Relaxed structures from a DFT study of these cases:
- an O vacancy with added 2 F near the interface of amorphous Al2O3 on amorphous In3GaZn2O8
- an O vacancy near the interface of amorphous Al2O3 on amorphous In3GaZn2O8

They can include metastable forms and reference structures, such as a clean host or a free molecule. Learned potentials proposed many of the starting structures, and made any amorphous part.

A periodic cell (Al52F2Ga10In30O157Zn20), relaxed in r2SCAN:
271
Lattice="11 0 0 0 11 0 0 0 26.1985" pbc="T T T"
O 7.542 9.55 0.119
O 0.327 10.085 0.119
In 8.219 3.563 0.506
Zn 3.631 0.352 0.72
In 2.58 3.743 0.659
O 5.6 7.205 0.669
Zn 6.953 0.278 0.785
In 9.409 9.28 0.917
Ga 5.742 5.297 1.036
O 5.997 3.222 1.108
In 3.484 7.487 1.075
O 1.333 7.789 1.107
In 10.84 6.278 1.269
O 3.853 5.258 1.407
O 9.129 5.105 1.489
Zn 0.022 2.386 1.552
O 3.274 9.681 1.636
O 3.382 2.006 1.81
O 9.182 2.248 1.783
Zn 1.348 9.747 1.908
O 9.481 7.688 2.192
O 5.834 0.124 2.362
O 1.323 3.522 2.434
O 0.862 0.751 2.457
O 8.805 10.572 2.492
In 5.369 2.116 2.728
O 6.43 5.528 2.807
O 3.979 7.36 3.141
Ga 2.246 1.78 3.339
Zn 8.389 5.484 3.268
Ga 10.342 0.059 3.368
Zn 4.102 5.056 3.406
O 0.494 6.451 3.468
In 4.114 9.629 3.543
O 0.242 9.42 3.576
Zn 8.948 2.582 3.671
O 7.168 1.957 3.944
Ga 10.121 7.766 3.917
O 4.728 3.43 4.143
In 7.222 10.774 4.133
O 3.322 0.451 4.224
Zn 2.286 7.095 4.177
In 6.103 7.12 4.152
In 0.679 4.462 4.271
O 5.95 9.131 4.272
O 9.542 4.271 4.415
O 8.284 7.09 4.551
O 10.038 1.246 4.675
O 2.683 5.282 4.735
O 1.712 2.62 4.92
O 2.774 8.724 5.163
Zn 1.003 9.42 5.414
O 8.621 9.966 5.546
In 6.146 2.738 5.642
O 10.631 7.999 5.725
O 6.106 0.491 5.914
O 5.036 6.798 5.925
Zn 4.109 0.519 5.993
O 7.164 4.483 6.178
Zn 1.082 1.604 6.421
In 2.796 4.024 6.409
O 0.576 4.821 6.444
In 8.554 8.047 6.509
In 9.476 0.52 6.61
O 4.273 2.394 6.565
In 9.322 4.266 6.576
F 7.948 2.194 6.779
O 0.601 10.669 6.862
Zn 0.287 6.618 7.004
In 3.853 8.164 6.955
O 10.402 2.351 7.13
Zn 5.782 5.465 7.079
O 9.325 6.293 7.467
O 4.195 10.213 7.494
O 7.006 8.662 7.734
O 2.004 2.607 7.845
O 1.651 7.82 7.761
In 6.388 10.675 7.875
O 4.109 4.665 8.008
Ga 0.761 9.436 8.272
O 8.397 0.322 8.434
In 3.979 2.42 8.648
O 6.475 5.919 8.796
O 5.958 1.589 8.927
O 9.287 3.916 8.898
O 10.069 9.08 8.926
In 7.898 2.373 9.002
In 0.273 2.983 9.01
O 4.21 7.866 9.041
Zn 8.381 5.621 9.116
In 6.464 7.867 9.629
Zn 2.204 7.441 9.735
In 3.897 9.944 9.708
O 1.762 9.58 9.8
O 3.34 0.92 9.933
O 10.932 1.091 9.873
In 4.745 5.276 9.986
O 6.016 9.894 10.111
F 6.9 3.743 10.337
In 9.335 10.864 10.258
O 1.549 3.798 10.408
O 8.437 7.075 10.449
Ga 10.062 7.928 10.402
Zn 1.567 0.421 10.557
O 4.347 3.3 10.612
O 0.468 6.826 10.579
O 8.142 1.486 10.975
Zn 5.859 2.024 10.955
O 3.111 6.3 11.036
O 5.909 6.455 11.316
Ga 2.776 2.886 11.525
O 9.84 9.372 11.625
In 1.265 5.346 11.875
O 3.667 9.457 11.893
O 1.989 1.359 12.21
Zn 7.726 6.398 12.226
Zn 5.611 10.286 12.152
In 4.426 7.443 12.334
In 8.922 2.766 12.393
O 10.642 3.876 12.525
O 5.49 1.123 12.573
O 7.865 4.566 12.838
O 6.136 8.617 12.838
O 2.761 4.134 12.864
O 10.038 1.209 13.402
Ga 9.89 8.868 13.396
Ga 0.854 1.434 13.619
O 8.609 7.525 13.616
In 2.49 9.448 13.618
O 0.62 8.392 13.801
O 0.757 5.687 13.982
O 3.319 7.506 14.017
Al 10.922 4.191 14.23
Ga 5.971 1.627 14.27
O 5.52 3.542 14.305
O 7.765 2.36 14.401
Al 7.194 4.111 14.368
Zn 3.758 4.275 14.413
In 7.096 8.697 14.625
O 1.434 10.97 14.553
O 0.947 2.862 14.77
O 6.492 10.727 14.798
O 9.378 9.87 14.893
Al 0.737 7.08 14.982
In 9.196 1.003 15.336
O 9.581 4.407 15.375
O 7.218 5.535 15.467
O 3.104 9.375 15.728
Al 3.633 7.622 15.837
O 4.043 5.745 15.873
O 10.201 7.235 15.911
O 5.619 7.678 15.948
Al 8.92 5.977 16
O 5.315 1.552 16.093
O 1.922 6.866 16.232
O 3.028 3.509 16.289
Al 1.869 10.521 16.256
Al 9.764 8.928 16.38
Al 6.237 0.104 16.501
Al 5.714 5.868 16.463
Al 1.251 2.635 16.55
Al 2.404 5.189 16.708
O 8.063 8.431 16.651
O 10.431 2.054 16.761
O 7.948 0.36 16.938
O 2.091 1.133 16.886
O 0.311 9.732 16.917
Al 4.555 2.873 16.998
O 0.708 4.341 17.042
Al 9.793 3.685 17.243
O 5.686 4.212 17.314
O 5.515 9.818 17.433
Al 6.527 8.255 17.517
O 8.879 5.262 17.645
O 8.038 2.945 17.75
O 3.851 7.742 17.864
O 6.58 6.435 18.009
Al 7.257 4.496 18.13
O 2.603 10.267 18.231
Al 4.078 9.394 18.34
Al 7.947 1.334 18.401
O 4.172 2.073 18.503
O 2.574 5.313 18.462
Al 2.538 1.149 18.722
Al 0.841 9.659 18.654
O 1.447 2.611 18.779
Al 2.684 6.98 18.944
Al 1.091 4.409 19.046
O 6.452 0.683 19.124
O 10.211 3.555 19.109
O 1.318 8.044 19.157
O 10.134 9.146 19.233
O 6.829 8.579 19.268
O 9.324 0.979 19.43
O 0.054 5.816 19.426
O 0.785 0.26 19.515
Al 10.884 1.924 19.491
Al 7.21 6.852 19.72
O 7.483 4.778 19.889
Al 9.436 5.083 19.88
Al 10.65 7.489 19.892
Al 5.054 1.606 19.989
O 8.921 6.856 20.048
O 4.526 9.403 20.13
Al 9.47 10.409 20.241
Al 6.369 10.052 20.266
O 3.308 0.926 20.437
O 3.411 6.837 20.543
O 1.804 4.37 20.904
O 5.918 6.445 20.886
O 5.91 2.881 20.982
O 7.959 10.277 21.048
O 0.441 1.957 21.241
Al 6.132 4.685 21.313
Al 4.817 7.822 21.276
Al 0.968 0.245 21.406
O 5.562 0.418 21.359
O 2.065 9.851 21.516
Al 3.781 10.514 21.468
O 9.845 4.664 21.582
Al 2.927 5.544 21.626
O 0.133 7.48 21.608
O 10.424 10.452 21.695
O 6.152 8.842 21.971
Al 1.349 3.145 22.085
O 4.348 4.634 22.194
Al 6.515 1.722 22.314
Al 1.687 8.197 22.358
Al 0.096 5.791 22.468
O 3.614 8.306 22.567
Al 7.538 9.642 22.636
O 8.175 2.357 22.705
O 7.173 4.906 22.823
O 1.865 6.345 22.794
O 2.753 2.47 22.998
Al 8.826 4.18 22.963
O 3.974 10.945 23.266
O 1.01 0.468 23.39
O 0.622 4.088 23.354
O 8.972 8.964 23.439
Al 10.447 10.062 23.387
O 6.99 0.133 23.535
Al 4.132 3.462 23.504
O 5.583 2.459 23.679
O 9.763 5.913 23.698
Al 2.651 0.901 23.839
O 0.734 8.861 23.823
O 4.976 6.438 24.128
Al 6.541 5.795 24.23
Al 4.117 7.911 24.186
Al 8.573 1.614 24.283
Al 9.218 7.425 24.333
Al 5.395 10.801 24.325
O 9.823 0.376 24.535
O 9.315 3.435 24.643
O 7.535 7.165 24.807
O 5.334 9.105 24.812
Al 0.052 3.85 24.977
Al 0.543 0.623 25.299
O 3.996 3.445 25.288
O 2.789 8.028 25.306
O 2.348 0.616 25.507
Al 5.675 2.599 25.565
O 6.63 4.681 25.596
Al 1.022 8.436 25.569
O 7.47 1.832 25.665
O 10.264 7.737 25.721
O 5.187 0.793 25.778
O 0.456 2.325 25.816
Al 6.521 8.238 25.808
O 0.854 4.916 26.138

A periodic cell (Al52F2Ga10In30O157Zn20), relaxed in r2SCAN:
271
Lattice="11 0 0 0 11 0 0 0 26.1985" pbc="T T T"
O 7.539 9.48 0.206
O 0.335 10.076 0.182
In 8.252 3.511 0.386
In 2.56 3.759 0.599
O 5.563 7.168 0.625
Zn 3.602 0.356 0.745
Zn 6.955 0.233 0.821
O 9.246 5.175 0.984
Ga 5.731 5.269 1.022
In 9.393 9.117 1.03
O 5.981 3.197 1.132
In 3.48 7.462 1.072
O 1.326 7.747 1.133
O 3.856 5.225 1.403
In 0.097 6.049 1.362
Zn 0.042 2.471 1.584
O 9.184 2.252 1.738
O 3.268 9.688 1.696
O 3.287 2.055 1.881
Zn 1.338 9.712 1.93
O 1.055 4.006 2.226
O 5.841 0.13 2.422
O 9.404 7.51 2.37
O 0.851 0.828 2.514
O 8.81 10.536 2.509
O 6.541 5.614 2.726
Zn 8.476 5.71 2.685
In 5.319 2.14 2.766
O 3.923 7.283 3.14
Ga 10.307 0.123 3.39
Ga 2.326 1.567 3.433
Zn 4.064 5.184 3.409
In 4.264 9.486 3.526
Zn 8.87 2.69 3.583
O 0.546 6.532 3.555
O 0.211 9.466 3.582
O 7.133 1.99 3.942
O 9.442 4.478 3.985
Ga 10.166 7.759 4.058
O 3.525 0.39 4.229
O 4.672 3.528 4.189
O 6.123 8.96 4.2
In 7.253 10.738 4.159
In 0.645 4.463 4.263
Zn 2.286 7.14 4.25
In 6.368 6.904 4.443
O 9.971 1.388 4.636
O 1.737 2.602 4.84
O 2.616 5.298 4.813
O 8.482 7.063 4.941
O 2.838 8.783 5.161
Zn 1.078 9.512 5.382
O 8.771 10.028 5.537
In 6.22 2.819 5.623
O 6.887 4.872 5.711
O 10.775 8.074 5.836
Zn 4.29 0.45 5.998
O 6.318 0.523 5.984
In 8.972 5.094 5.985
O 4.939 6.819 5.965
In 3.115 3.92 6.221
O 0.096 4.881 6.24
Zn 1.079 1.731 6.472
In 9.498 0.638 6.589
O 4.419 2.312 6.58
In 8.802 8.311 6.813
F 7.947 2.874 6.921
O 0.695 10.716 6.851
Zn 0.364 6.571 7.046
In 3.836 8.201 6.997
Zn 5.749 5.558 7.161
O 10.433 2.275 7.316
O 4.271 10.221 7.506
O 9.353 6.404 7.646
O 2.062 2.837 7.743
O 1.714 7.776 7.782
O 7.05 8.724 7.795
O 4.236 4.599 8.029
In 6.416 10.722 7.992
Ga 0.817 9.438 8.222
O 8.421 0.425 8.409
In 3.978 2.443 8.669
O 6.601 5.891 8.805
O 10.083 9.07 8.816
O 5.991 1.638 8.943
In 7.954 2.465 9.037
In 0.294 3.022 9.067
O 4.262 7.891 9.067
Zn 8.518 5.544 9.234
O 9.388 3.857 9.587
In 6.506 7.859 9.653
In 3.916 9.944 9.744
O 3.275 0.896 9.828
Zn 2.269 7.42 9.754
O 1.762 9.561 9.784
O 10.93 1.15 10.036
In 4.878 5.18 10.051
O 6.039 9.913 10.15
In 9.324 10.924 10.269
O 1.636 3.791 10.416
F 6.821 3.779 10.37
Ga 10.111 7.952 10.362
O 8.481 7.12 10.463
Zn 1.563 0.391 10.589
O 0.514 6.843 10.569
O 4.368 3.231 10.656
O 8.063 1.474 11.007
Zn 5.911 1.964 10.974
O 3.18 6.26 11.027
O 5.964 6.457 11.323
Ga 2.804 2.875 11.578
O 9.905 9.404 11.572
In 1.312 5.348 11.878
O 3.669 9.444 11.892
O 2.052 1.325 12.236
In 9.035 2.857 12.202
Zn 7.787 6.416 12.23
Zn 5.611 10.285 12.219
In 4.446 7.425 12.333
O 10.744 3.901 12.525
O 5.425 1.119 12.596
O 7.951 4.581 12.818
O 6.14 8.601 12.841
O 2.793 4.143 12.89
O 10.05 1.264 13.345
Ga 9.922 8.903 13.361
Ga 0.864 1.424 13.609
O 8.639 7.574 13.583
In 2.503 9.446 13.624
O 0.635 8.385 13.784
O 0.794 5.687 14.001
O 3.339 7.504 14.015
Al 10.965 4.186 14.241
Ga 5.989 1.657 14.256
O 5.566 3.578 14.266
Al 7.26 4.106 14.338
O 7.773 2.358 14.394
Zn 3.802 4.288 14.427
In 7.118 8.694 14.621
O 1.416 10.953 14.554
O 0.975 2.844 14.771
O 6.495 10.714 14.767
O 9.409 9.893 14.867
Al 0.748 7.086 14.986
In 9.196 1.028 15.288
O 9.605 4.393 15.368
O 7.254 5.539 15.446
O 3.11 9.37 15.725
Al 3.649 7.618 15.84
O 4.061 5.746 15.878
O 10.202 7.237 15.903
O 5.637 7.675 15.942
Al 8.95 5.954 16.007
O 5.322 1.553 16.069
O 1.934 6.867 16.236
O 3.045 3.505 16.29
Al 1.869 10.511 16.255
Al 5.744 5.861 16.444
Al 9.771 8.94 16.358
Al 6.239 0.095 16.466
Al 1.267 2.619 16.549
O 8.071 8.462 16.642
O 10.443 2.036 16.747
Al 2.416 5.184 16.705
O 7.946 0.363 16.909
O 2.109 1.12 16.881
O 0.318 9.717 16.92
Al 4.568 2.863 16.994
O 0.722 4.326 17.043
Al 9.806 3.657 17.248
O 5.707 4.202 17.295
O 5.521 9.821 17.424
Al 6.539 8.257 17.51
O 8.896 5.237 17.647
O 8.051 2.924 17.756
O 3.866 7.737 17.865
O 6.603 6.429 17.993
Al 7.269 4.475 18.125
O 2.609 10.252 18.233
Al 4.091 9.389 18.345
Al 7.953 1.306 18.391
O 4.187 2.054 18.494
O 2.586 5.304 18.458
Al 2.55 1.129 18.72
Al 0.846 9.64 18.659
O 1.454 2.587 18.775
Al 2.701 6.969 18.945
Al 1.107 4.39 19.045
O 6.467 0.66 19.144
O 10.221 3.532 19.112
O 1.329 8.025 19.162
O 10.145 9.128 19.246
O 6.83 8.567 19.265
O 9.329 0.949 19.426
O 0.066 5.794 19.435
O 0.789 0.235 19.527
Al 10.89 1.896 19.488
Al 7.214 6.838 19.71
O 7.48 4.76 19.882
Al 9.441 5.067 19.871
Al 10.658 7.47 19.895
Al 5.058 1.58 19.981
O 8.926 6.839 20.03
O 4.53 9.387 20.139
Al 6.374 10.03 20.278
Al 9.472 10.386 20.253
O 3.326 0.903 20.43
O 3.423 6.817 20.546
O 1.835 4.335 20.881
O 5.926 6.431 20.884
O 5.897 2.865 20.971
O 7.963 10.247 21.064
O 0.439 1.931 21.241
Al 6.131 4.669 21.302
Al 4.819 7.802 21.288
Al 0.952 0.22 21.423
O 5.564 0.395 21.376
O 2.061 9.841 21.535
Al 3.779 10.495 21.483
O 9.819 4.663 21.581
Al 2.932 5.521 21.623
O 0.13 7.466 21.613
O 10.413 10.428 21.719
O 6.152 8.822 21.982
Al 1.365 3.118 22.061
O 4.353 4.608 22.2
Al 6.496 1.707 22.29
Al 1.682 8.174 22.37
Al 0.089 5.774 22.478
O 3.61 8.299 22.574
Al 7.547 9.6 22.649
O 8.159 2.297 22.666
O 7.17 4.864 22.817
O 1.867 6.324 22.782
Al 8.809 4.098 22.928
O 2.75 2.437 22.994
O 0.612 4.06 23.299
O 3.967 10.931 23.291
O 0.997 0.44 23.421
Al 10.445 10.024 23.412
Al 4.133 3.422 23.494
O 8.969 8.92 23.463
O 7.019 0.103 23.567
O 5.576 2.403 23.679
O 9.81 5.895 23.745
O 0.73 8.825 23.846
Al 2.632 0.88 23.862
O 4.982 6.441 24.101
Al 8.515 1.504 24.241
Al 6.533 5.763 24.219
Al 4.115 7.909 24.196
Al 5.397 10.803 24.343
Al 9.228 7.386 24.39
O 9.813 0.335 24.557
O 9.312 3.372 24.576
O 7.533 7.119 24.825
O 5.346 9.101 24.815
Al 0.038 3.876 24.927
Al 0.51 0.628 25.34
O 3.999 3.404 25.28
O 2.788 8.043 25.329
O 2.327 0.648 25.543
Al 5.671 2.585 25.576
O 6.58 4.611 25.566
Al 0.997 8.417 25.598
O 7.449 1.784 25.651
O 5.174 0.77 25.82
O 0.429 2.357 25.834
O 10.245 7.759 25.782
Al 6.517 8.208 25.805
O 1.005 4.974 25.924

A periodic cell (Al52F2Ga10In30O157Zn20), relaxed in r2SCAN:
271
Lattice="11 0 0 0 11 0 0 0 26.1985" pbc="T T T"
O 7.532 9.514 0.246
O 0.341 10.179 0.194
In 8.249 3.536 0.367
In 2.517 3.826 0.54
O 5.56 7.186 0.593
Zn 6.873 0.252 0.831
Zn 3.548 0.441 0.759
O 9.233 5.238 0.902
Ga 5.704 5.287 1.013
O 5.955 3.22 1.145
In 3.493 7.528 1.073
O 1.35 7.848 1.137
In 9.4 9.238 1.075
In 0.068 6.17 1.265
O 3.831 5.269 1.399
Zn 0.016 2.524 1.556
O 3.257 9.765 1.707
O 9.16 2.316 1.767
O 3.259 2.125 1.892
Zn 1.325 9.789 1.967
O 1.014 4.101 2.119
O 9.373 7.583 2.371
O 5.83 0.171 2.467
O 0.815 0.902 2.553
Zn 8.455 5.771 2.608
O 8.836 10.617 2.604
O 6.529 5.649 2.695
In 5.294 2.182 2.796
O 3.952 7.348 3.134
Zn 4.029 5.222 3.402
Ga 10.326 0.198 3.507
Ga 2.303 1.637 3.454
O 0.558 6.652 3.486
In 4.284 9.575 3.523
Zn 8.855 2.721 3.616
O 0.214 9.525 3.645
O 9.421 4.544 3.908
O 7.121 2.034 3.986
In 0.648 4.628 4.103
Ga 10.139 7.816 4.061
O 3.51 0.465 4.234
O 4.611 3.563 4.222
Zn 2.304 7.232 4.228
O 6.125 8.997 4.209
In 7.269 10.767 4.223
In 6.323 6.932 4.421
O 1.685 2.784 4.749
O 10.008 1.464 4.794
O 2.588 5.395 4.818
O 8.449 7.094 4.941
O 2.854 8.841 5.18
Zn 1.072 9.49 5.455
O 6.797 4.909 5.602
O 8.809 10.001 5.566
In 6.169 2.809 5.671
O 10.782 7.974 5.845
In 8.867 5.115 5.898
Zn 4.214 0.422 6.034
O 6.276 0.533 5.994
O 4.915 6.825 5.966
O 0.022 4.739 6.135
In 3.119 3.934 6.166
Zn 0.474 2.691 6.279
O 4.341 2.286 6.582
In 9.715 0.446 6.732
In 8.814 8.251 6.849
F 7.808 3.139 7.026
Zn 0.336 6.437 7.04
In 3.811 8.171 7.017
O 0.649 10.552 6.986
Zn 5.745 5.558 7.145
O 4.268 10.184 7.521
O 10.149 2.274 7.568
O 9.349 6.274 7.628
O 1.908 2.969 7.677
O 1.706 7.623 7.803
O 7.048 8.68 7.791
O 4.247 4.565 8.019
In 6.412 10.688 7.982
Ga 0.803 9.268 8.288
O 8.436 0.298 8.435
In 3.894 2.437 8.649
O 6.616 5.868 8.784
O 5.998 1.608 8.891
O 10.062 8.919 8.853
In 8.042 2.378 8.982
O 4.26 7.864 9.085
In 0.327 2.911 9.209
Zn 8.513 5.441 9.264
In 6.51 7.822 9.658
In 3.918 9.925 9.748
O 3.204 0.87 9.786
O 9.418 3.779 9.806
Zn 2.303 7.325 9.776
O 1.777 9.454 9.825
O 10.9 1.049 10.133
In 4.932 5.105 10.05
O 6.042 9.883 10.153
F 6.854 3.745 10.287
In 9.268 10.839 10.339
Ga 10.121 7.844 10.415
O 1.714 3.693 10.465
O 8.486 7.03 10.48
Zn 1.547 0.278 10.63
O 4.406 3.157 10.64
O 0.545 6.761 10.616
Zn 5.96 1.893 10.914
O 8.045 1.436 10.997
O 3.222 6.182 11.051
O 5.977 6.415 11.323
Ga 2.881 2.766 11.616
O 9.898 9.319 11.6
In 1.38 5.275 11.919
O 3.68 9.424 11.903
In 9.094 2.912 12.042
Zn 7.784 6.371 12.25
Zn 5.607 10.266 12.25
O 2.07 1.235 12.26
In 4.461 7.396 12.331
O 10.787 3.907 12.539
O 5.415 1.111 12.575
O 7.965 4.529 12.813
O 6.166 8.569 12.818
O 2.832 4.044 12.916
O 10.03 1.291 13.319
Ga 9.922 8.842 13.392
Ga 0.846 1.388 13.606
O 8.637 7.514 13.62
In 2.497 9.419 13.627
O 0.64 8.328 13.791
O 3.358 7.487 14.019
O 0.865 5.621 14.07
Ga 5.975 1.654 14.241
O 5.578 3.571 14.258
Al 7.288 4.063 14.346
Al 10.97 4.149 14.264
O 7.743 2.322 14.467
Zn 3.818 4.272 14.452
In 7.109 8.661 14.621
O 1.371 10.905 14.558
O 6.463 10.673 14.745
O 0.96 2.793 14.789
O 9.406 9.87 14.868
Al 0.755 7.048 15.01
In 9.194 1.021 15.275
O 9.592 4.371 15.368
O 7.249 5.514 15.444
O 3.104 9.356 15.727
Al 3.651 7.605 15.847
O 4.056 5.727 15.887
O 10.204 7.213 15.914
O 5.634 7.654 15.944
Al 8.941 5.937 16.005
O 5.292 1.527 16.054
O 3.033 3.486 16.307
O 1.941 6.866 16.265
Al 1.85 10.484 16.255
Al 6.222 0.073 16.437
Al 5.743 5.835 16.445
Al 9.765 8.918 16.362
Al 1.256 2.597 16.569
O 8.068 8.435 16.646
Al 2.407 5.168 16.709
O 10.429 2.018 16.774
O 7.924 0.344 16.899
O 2.093 1.09 16.886
O 0.306 9.692 16.935
Al 4.558 2.836 16.997
O 0.707 4.314 17.052
Al 9.791 3.641 17.26
O 5.699 4.177 17.303
O 5.517 9.809 17.423
Al 6.531 8.243 17.511
O 8.884 5.221 17.648
O 8.043 2.904 17.775
O 3.873 7.728 17.871
O 6.595 6.411 17.998
Al 7.262 4.454 18.134
O 2.601 10.227 18.245
Al 7.937 1.277 18.386
Al 4.092 9.38 18.351
O 4.174 2.019 18.494
O 2.576 5.295 18.462
Al 2.533 1.102 18.723
Al 0.839 9.621 18.671
O 1.443 2.573 18.765
Al 2.7 6.962 18.942
O 10.209 3.526 19.137
Al 1.1 4.381 19.05
O 6.461 0.639 19.17
O 1.322 8.007 19.178
O 6.828 8.558 19.267
O 10.143 9.118 19.273
O 9.317 0.93 19.423
O 0.783 0.228 19.525
Al 10.876 1.883 19.475
O 0.058 5.778 19.47
Al 7.208 6.83 19.708
O 7.473 4.738 19.893
Al 9.431 5.061 19.897
Al 10.652 7.46 19.916
Al 5.035 1.551 19.983
O 8.917 6.83 20.034
O 4.53 9.376 20.145
Al 6.371 10.014 20.291
Al 9.461 10.378 20.268
O 3.31 0.876 20.441
O 3.43 6.816 20.543
O 1.845 4.325 20.869
O 5.924 6.422 20.881
O 5.865 2.85 20.97
O 7.955 10.24 21.085
O 0.428 1.935 21.232
Al 6.104 4.662 21.294
Al 4.822 7.794 21.291
Al 0.944 0.227 21.415
O 5.54 0.37 21.396
O 2.034 9.838 21.545
Al 3.76 10.46 21.506
O 9.767 4.702 21.64
Al 2.93 5.52 21.611
O 0.11 7.465 21.64
O 10.404 10.443 21.732
O 6.162 8.804 21.989
Al 1.367 3.116 22.051
O 4.351 4.612 22.194
Al 6.449 1.688 22.278
Al 1.671 8.181 22.382
Al 0.104 5.782 22.512
O 8.128 2.23 22.627
O 3.618 8.341 22.565
Al 7.549 9.586 22.67
O 7.151 4.837 22.811
O 1.89 6.343 22.771
Al 8.723 3.963 22.855
O 2.756 2.437 22.972
O 0.631 4.076 23.273
O 3.943 10.932 23.322
O 0.979 0.462 23.433
Al 10.452 10.057 23.429
Al 4.127 3.425 23.484
O 8.982 8.931 23.493
O 7.017 0.1 23.594
O 5.563 2.392 23.682
Al 2.615 0.905 23.866
O 10.009 5.937 23.918
O 0.729 8.849 23.862
O 5.011 6.481 24.057
Al 8.445 1.459 24.236
Al 6.548 5.773 24.212
Al 4.136 7.944 24.187
Al 9.282 7.413 24.446
Al 5.383 10.825 24.361
O 9.248 3.41 24.519
O 9.792 0.365 24.563
O 7.57 7.117 24.83
O 5.381 9.12 24.81
Al 10.943 4.075 24.873
Al 0.472 0.746 25.335
O 3.991 3.442 25.266
O 2.813 8.114 25.325
O 2.291 0.785 25.554
Al 5.654 2.621 25.587
O 6.551 4.614 25.556
Al 1.022 8.513 25.616
O 7.426 1.803 25.662
O 5.149 0.794 25.838
O 0.354 2.489 25.8
Al 6.548 8.222 25.804
O 1.017 5.094 25.865
O 10.255 7.855 25.852
